Relaxed crystal structures

Pm16TeSe7O48 (P-1), relaxed in r2SCAN:
{"group": "P-1", "cell": {"a": 10.617, "b": 10.693, "c": 10.716, "alpha": 67.7, "beta": 63.33, "gamma": 63.24}, "sites": [["Pm", "2i", 0.1396, 0.6683, 0.5843], ["Pm", "2i", 0.1411, 0.582, 0.1689], ["Pm", "2i", 0.1422, 0.0852, 0.6629], ["Pm", "2i", 0.1431, 0.1699, 0.0861], ["Pm", "2i", 0.3608, 0.3321, 0.4163], ["Pm", "2i", 0.3608, 0.4164, 0.8308], ["Pm", "2i", 0.3617, 0.9141, 0.3313], ["Pm", "2i", 0.367, 0.8302, 0.9126], ["Te", "1a", 0, 0, 0], ["Se", "1b", 0, 0, 0.5], ["Se", "1c", 0, 0.5, 0], ["Se", "1d", 0.5, 0, 0], ["Se", "1e", 0.5, 0.5, 0], ["Se", "1f", 0.5, 0, 0.5], ["Se", "1g", 0, 0.5, 0.5], ["Se", "1h", 0.5, 0.5, 0.5], ["O", "2i", 0.0583, 0.9043, 0.8553], ["O", "2i", 0.0588, 0.3647, 0.9081], ["O", "2i", 0.0606, 0.8661, 0.4056], ["O", "2i", 0.0616, 0.4037, 0.3673], ["O", "2i", 0.1034, 0.1034, 0.3395], ["O", "2i", 0.1033, 0.601, 0.8377], ["O", "2i", 0.1036, 0.3398, 0.6033], ["O", "2i", 0.1124, 0.8284, 0.1041], ["O", "2i", 0.1621, 0.5559, 0.4032], ["O", "2i", 0.1635, 0.4027, 0.0549], ["O", "2i", 0.1633, 0.9027, 0.5538], ["O", "2i", 0.1727, 0.0579, 0.8935], ["O", "2i", 0.3383, 0.4436, 0.5964], ["O", "2i", 0.3383, 0.5964, 0.944], ["O", "2i", 0.3389, 0.0971, 0.4418], ["O", "2i", 0.3386, 0.9435, 0.0943], ["O", "2i", 0.3974, 0.3956, 0.1614], ["O", "2i", 0.3971, 0.66, 0.3957], ["O", "2i", 0.3974, 0.8953, 0.6585], ["O", "2i", 0.3993, 0.1606, 0.8946], ["O", "2i", 0.4336, 0.0966, 0.1341], ["O", "2i", 0.4368, 0.1333, 0.5961], ["O", "2i", 0.4372, 0.5963, 0.633], ["O", "2i", 0.4394, 0.6335, 0.0946]]}
